Relaxed point defects in Ag2ZnSiS4 (Pc)

Each is one defect in a periodic cell, named by the atoms that it adds and removes. Nearby atoms may have rearranged, and its site needn't be the most stable one. Unless it was free, the lattice is the bulk crystal's, which may come from another functional.

Si in place of one S atom (Ag16S31Si9Zn8, charge -2), loosely relaxed in r2SCAN:
64
Lattice="-6.3658 6.5518 7.9215 6.3658 6.5518 -7.9215 -6.4869 6.5518 -7.9199" pbc="T T T"
S -2.201 14.371 -12.109
S 0.57 12.278 -11.806
S 0.638 8.786 -10.226
Ag 3.127 8.633 -9.96
Zn -0.09 10.981 -9.973
Ag -3.459 15 -10.036
S -2.43 11.074 -9.737
Ag -3.684 8.857 -9.521
Si -2.435 7.376 -8.108
S -5.374 11.775 -8.078
S 1.007 11.774 -8.077
Si -3.232 11.919 -7.951
S -5.398 18.159 -8.004
S 3.92 7.345 -7.897
Ag -6.277 7.459 -7.94
S -2.602 13.946 -7.887
Ag -0.077 7.434 -7.831
Zn -3.195 8.578 -6.296
S -2.598 10.923 -6.183
Zn 3.23 8.661 -6.087
Ag -6.599 10.99 -5.977
Zn -3.249 15.103 -5.979
Ag -6.554 17.493 -5.883
S 0.904 8.664 -5.768
Ag -0.071 11.081 -5.846
S -5.577 15.09 -5.825
S -5.583 8.639 -5.742
S -2.121 7.926 -4.207
S -8.529 14.58 -4.179
Ag -3.255 5.635 -4.057
Si -0.013 7.786 -4.06
S -2.135 14.239 -4.139
Ag 3.171 5.521 -4.014
S 0.642 5.749 -3.957
Si -6.438 7.764 -4.026
Ag -3.357 11.976 -3.962
Si -6.444 14.326 -4.043
S -5.867 12.263 -3.895
Ag -9.671 12.927 -2.617
S 0.407 2.337 -2.262
S 0.576 8.762 -2.254
S -5.816 8.782 -2.249
Zn -0.088 4.615 -2.083
Ag -3.318 8.631 -2.122
Zn -6.528 11.061 -2.016
Zn 0.033 11.063 -2.049
S -2.417 4.534 -1.874
S -2.299 11.004 -1.834
S -8.776 10.708 -1.67
S -5.249 11.74 -0.179
Si -3.223 5.318 -0.067
Si -3.137 11.874 -0.08
S -2.582 7.364 -0.025
Ag -0.048 7.515 -0.038
Ag -6.426 7.564 -0.038
Si -9.58 11.839 0.012
S -2.602 4.377 1.717
S -2.556 10.838 1.694
Zn -3.201 8.561 1.848
S -9.017 10.763 1.836
Ag -6.536 11.038 1.893
S -5.541 8.614 2.147
Si -6.373 7.748 3.91
S -5.516 5.796 4.094

Si in place of one S atom (Ag16S31Si9Zn8, charge -1, atomic moments summing to 0.6 μB), loosely relaxed in r2SCAN:
64
Lattice="-6.3658 6.5518 7.9215 6.3658 6.5518 -7.9215 -6.4869 6.5518 -7.9199" pbc="T T T"
S -2.212 14.39 -12.091
S 0.565 12.293 -11.84
S 0.681 8.822 -10.223
Zn -0.067 11.026 -9.99
Ag -3.49 15.04 -10.03
Ag 3.172 8.639 -9.935
S -2.41 11.081 -9.732
Ag -3.583 8.819 -9.412
S -5.363 11.772 -8.086
S 1.022 11.783 -8.086
Si -2.345 7.305 -7.974
Ag 0.006 7.536 -7.985
Si -3.229 11.955 -7.965
S -5.402 18.186 -8.026
S 3.896 7.329 -7.887
Ag -6.361 7.449 -7.92
S -2.607 13.983 -7.899
Zn -3.307 8.719 -6.343
S -2.603 10.977 -6.18
Zn 3.224 8.661 -6.079
Ag -6.614 11.047 -5.984
Zn -3.262 15.085 -5.962
Ag -0.071 11.054 -5.882
Ag -6.569 17.49 -5.91
S 0.894 8.646 -5.807
S -5.632 8.667 -5.77
S -5.599 15.089 -5.805
S -2.146 7.915 -4.321
Si -0.034 7.761 -4.108
S -2.118 14.258 -4.118
S -8.547 14.665 -4.07
Ag 3.16 5.539 -4.001
Ag -3.266 5.651 -3.972
S 0.624 5.724 -3.98
Si -6.45 7.776 -4.03
Si -6.444 14.338 -4.005
Ag -3.368 12.015 -3.915
S -5.887 12.275 -3.873
Ag -9.631 12.839 -2.826
S 0.536 8.733 -2.289
S -5.805 8.775 -2.252
S 0.512 2.282 -2.249
Ag -3.287 8.566 -2.17
Zn -0.046 4.57 -2.087
Zn 0.007 11.024 -2.06
Zn -6.508 11.029 -2.004
S -2.377 4.526 -1.852
S -2.323 10.976 -1.823
S -8.805 10.776 -1.689
S -5.274 11.75 -0.164
Si -3.207 5.326 -0.057
Si -3.156 11.853 -0.069
S -2.572 7.377 -0.009
Ag -0.041 7.497 -0.038
Ag -6.432 7.554 -0.039
Si -9.604 11.774 0.066
S -2.608 4.38 1.731
S -2.57 10.829 1.71
Zn -3.197 8.553 1.879
S -9.029 10.759 1.873
Ag -6.535 10.964 1.892
S -5.529 8.581 2.152
Si -6.355 7.72 3.916
S -5.542 5.752 4.084

Si in place of one Ag atom (Ag15S32Si9Zn8, charge +3), loosely relaxed in r2SCAN:
64
Lattice="-6.3658 6.5518 7.9215 6.3658 6.5518 -7.9215 -6.4869 6.5518 -7.9199" pbc="T T T"
S -2.28 14.33 -12.112
S 0.576 12.275 -11.954
S 0.629 8.863 -10.202
Zn -0.083 11.105 -10.036
Ag -3.442 8.702 -9.904
Ag -3.329 15.145 -9.946
Ag 3.09 8.65 -9.814
S -2.408 11.045 -9.726
Ag 0.093 7.601 -8.052
S 1.013 11.87 -8.132
S -5.52 18.505 -8.094
S -5.339 11.727 -8.028
Si -3.207 11.944 -7.974
S 4.187 7.26 -7.871
S -2.484 7.395 -7.947
S -2.517 13.965 -7.856
S -5.746 8.45 -6.217
Zn -3.1 8.668 -6.156
S -2.664 10.924 -6.168
Zn 3.169 8.759 -5.96
Ag -0.151 11 -6.045
Zn -3.252 15.137 -5.987
Ag -6.55 17.43 -5.995
Ag -6.612 11.168 -5.943
S 0.861 8.641 -5.84
S -5.583 15.121 -5.811
Si -6.536 7.7 -4.187
S -2.125 7.958 -4.182
Si 0.006 7.792 -4.078
S 0.603 5.741 -3.976
Si -6.419 14.342 -4.005
S -2.155 14.407 -4.02
S -8.551 14.456 -4.044
Ag 3.113 5.476 -3.942
Ag -3.274 5.716 -3.866
Ag -3.271 12.129 -3.918
Ag -9.645 12.174 -3.884
S 0.658 12.166 -3.899
S -5.778 12.311 -3.894
S -5.757 8.868 -2.641
S 0.653 8.71 -2.238
Zn -0.085 10.893 -2.125
Zn -6.453 11.047 -2.08
Ag -3.392 8.486 -2.026
Zn -0.161 5.123 -1.938
S 0.505 2.005 -1.836
S -2.362 4.527 -1.781
S -2.374 10.909 -1.846
S -8.817 11.004 -1.752
S -5.253 11.806 -0.17
Si 0.033 0.816 -0.071
Si -3.125 11.722 -0.065
Si -3.236 5.401 -0.037
Ag -0.039 7.439 -0.004
Si -9.529 11.956 -0.007
S -2.568 7.424 0.069
Ag -6.467 7.331 0.758
S -2.593 4.406 1.746
S -2.552 10.827 1.753
S -9.098 10.916 1.777
Ag -6.582 11.006 1.848
Zn -3.183 8.564 1.98
S -5.473 8.744 2.59
Si -6.429 7.599 4.105

Si in place of one Ag atom (Ag15S32Si9Zn8, charge +2, atomic moments summing to 0.6 μB), loosely relaxed in r2SCAN:
64
Lattice="-6.3658 6.5518 7.9215 6.3658 6.5518 -7.9215 -6.4869 6.5518 -7.9199" pbc="T T T"
S -2.228 14.36 -12.011
S 0.587 12.257 -11.804
S 0.595 8.775 -10.158
Ag 3.076 8.596 -9.865
Ag -3.45 8.687 -9.924
Zn -0.072 11.021 -9.94
Ag -3.357 15.23 -9.912
S -2.407 11.026 -9.708
S 1.036 11.822 -8.063
S -5.543 18.645 -8.117
Si -6.4 7.604 -8.013
S -5.372 11.764 -8.037
Si -3.237 11.907 -7.959
S 4.186 7.308 -7.868
S -2.579 7.474 -7.879
Ag -0.029 7.619 -7.944
S -2.573 13.937 -7.873
Ag -6.488 14.06 -7.914
S -2.634 10.904 -6.161
Zn -3.227 8.664 -6.004
Zn 3.247 8.676 -5.965
Ag -6.531 10.941 -5.953
Ag -0.132 10.878 -6.037
Zn -3.286 15.15 -6.036
Ag -6.515 17.553 -5.968
S -5.64 8.494 -5.81
S 0.917 8.556 -5.759
S -5.611 15.174 -5.774
S -2.111 7.881 -4.13
S -2.173 14.421 -4.118
S -8.583 14.463 -4.076
Si 0.021 7.736 -3.995
Ag -3.312 12.142 -3.974
S 0.638 12.208 -3.969
Si -6.452 14.322 -4.003
Ag 3.15 5.505 -3.946
Ag -3.244 5.62 -3.866
S 0.623 5.677 -3.893
Si -6.476 7.711 -3.949
S -5.828 12.277 -3.917
S 0.522 2.081 -2.162
S -5.82 8.819 -2.247
S 0.632 8.769 -2.207
Zn -0.092 10.986 -2.145
Zn -0.05 4.567 -1.977
Ag -3.335 8.559 -2.019
Zn -6.447 11.098 -2.021
S -2.386 10.99 -1.856
S -2.36 4.444 -1.772
S -8.837 11.096 -1.763
Si -3.127 11.797 -0.057
S -5.257 11.867 -0.134
Si -3.204 5.347 -0.03
Ag -6.393 7.602 0.013
Si -9.599 12.024 -0.022
S -2.529 7.37 0.055
S -2.546 4.348 1.749
S -2.529 10.846 1.732
S -9.132 10.934 1.732
Zn -3.196 8.573 1.917
Ag -6.595 11.043 1.907
S -5.539 8.666 2.217
Si -6.43 7.655 3.85
Ag -3.181 5.609 3.955

Si in place of one Zn atom (Ag16S32Si9Zn7, charge +2), loosely relaxed in r2SCAN:
64
Lattice="-6.3658 6.5518 7.9215 6.3658 6.5518 -7.9215 -6.4869 6.5518 -7.9199" pbc="T T T"
S -2.118 14.501 -12.051
S 0.611 12.273 -11.85
S 0.541 8.777 -10.167
Ag -3.356 8.703 -9.998
Zn -0.04 11.045 -9.982
Ag 3.042 8.623 -9.918
Ag -3.365 15.218 -9.905
S -2.396 11.047 -9.804
S -5.4 11.728 -8.106
Si -3.292 11.827 -8.063
S 1.048 11.763 -8.07
Ag -0.044 7.601 -7.959
S -5.414 18.363 -8.015
S 3.859 7.36 -7.863
Ag -6.489 14.034 -7.895
S -2.653 7.473 -7.757
S -2.61 13.833 -7.839
S -2.644 10.715 -6.226
Si -3.229 8.637 -6.018
Zn 3.216 8.623 -6.047
Ag -6.546 11.074 -5.967
Zn -3.293 15.129 -6.013
Ag -0.127 11.027 -5.946
Ag -6.603 17.511 -5.944
S -5.405 8.605 -5.773
S 0.863 8.651 -5.807
S -5.612 15.149 -5.769
S -2.221 7.948 -4.234
Si 0.052 7.79 -4.07
S -8.574 14.331 -4.107
S -2.123 14.46 -4.135
S 0.582 5.745 -3.954
Ag 3.147 5.663 -3.985
Si -6.446 14.284 -4.008
Ag -3.237 5.567 -3.933
Si -6.375 7.741 -3.937
S -5.771 12.247 -3.891
S 0.613 12.257 -3.89
Ag -3.337 12.419 -3.449
S 0.636 2.246 -2.263
S 0.567 8.763 -2.255
S -5.813 8.782 -2.185
Zn -0.053 4.487 -2.09
Ag -3.341 8.609 -1.999
Zn -0.008 11.047 -2.019
Zn -6.445 11.055 -2.006
S -2.369 4.472 -1.821
S -2.331 10.958 -1.712
S -8.792 11.122 -1.744
Ag 0.002 1.021 -0.107
Si -3.187 5.348 -0.056
S -5.328 11.83 -0.124
S -2.528 7.378 0.041
Ag -6.451 7.483 0.042
Si -9.671 11.862 0.034
Si -3.19 11.879 0.014
S -2.534 4.319 1.709
S -9.007 10.867 1.777
S -2.606 10.874 1.801
Zn -3.184 8.59 1.928
Ag -6.497 10.939 1.921
S -5.521 8.589 2.141
Ag -3.229 5.49 3.927
Si -6.363 7.75 3.901

Si in place of one Zn atom (Ag16S32Si9Zn7, charge +1, atomic moments summing to 0.6 μB), relaxed in r2SCAN:
64
Lattice="-6.3658 6.5518 7.9215 6.3658 6.5518 -7.9215 -6.4869 6.5518 -7.9199" pbc="T T T"
S -2.218 14.436 -12.006
S 0.597 12.317 -11.871
S 0.538 8.794 -10.152
Ag -3.366 8.663 -9.959
Zn -0.042 11.072 -9.999
Ag 3.043 8.638 -9.931
S -2.39 11.02 -9.768
Ag -3.295 15.235 -9.834
S -5.395 11.749 -8.097
S 1.032 11.777 -8.071
S -5.386 18.382 -8.054
Si -3.278 11.806 -8.016
S 3.819 7.357 -7.875
Ag -0.021 7.587 -7.905
S -2.614 7.462 -7.796
S -2.583 13.819 -7.811
S -2.691 10.675 -6.216
Zn 3.218 8.616 -6.022
Ag -0.172 10.947 -5.98
Ag -6.593 11.154 -5.958
Zn -3.288 15.15 -6.028
Ag -6.565 17.541 -5.974
Si -3.342 8.541 -5.94
S -5.75 8.711 -5.85
S -5.609 15.165 -5.765
S 0.901 8.616 -5.734
S -2.033 7.914 -4.183
S -8.568 14.368 -4.114
S -2.124 14.467 -4.143
Ag 3.193 5.553 -3.981
Si 0.129 7.747 -3.959
Si -6.46 7.784 -4.029
Si -6.439 14.312 -3.998
Ag -3.237 5.662 -3.939
S 0.668 5.689 -3.906
S 0.602 12.24 -3.932
S -5.763 12.281 -3.884
Ag -3.316 12.395 -3.49
S 0.626 2.21 -2.255
S -5.817 8.793 -2.258
S 0.681 8.778 -2.172
Zn -0.041 4.461 -2.066
Ag -3.334 8.576 -2.092
Zn 0.013 11.036 -2.037
Zn -6.433 11.051 -2.02
S -2.371 4.482 -1.827
S -8.773 11.119 -1.766
S -2.322 10.951 -1.732
Ag -0.041 1.004 -0.08
Si -3.201 5.349 -0.061
S -5.324 11.802 -0.128
S -2.547 7.383 0.017
Ag -6.419 7.535 -0.013
Ag -0.017 7.504 0.022
Si -9.636 11.906 0.006
Si -3.188 11.87 -0.008
S -2.573 4.333 1.711
S -9.011 10.886 1.762
S -2.573 10.857 1.764
Zn -3.182 8.587 1.907
Ag -6.505 10.972 1.949
S -5.519 8.599 2.143
Ag -3.228 5.526 3.941
Si -6.364 7.738 3.894
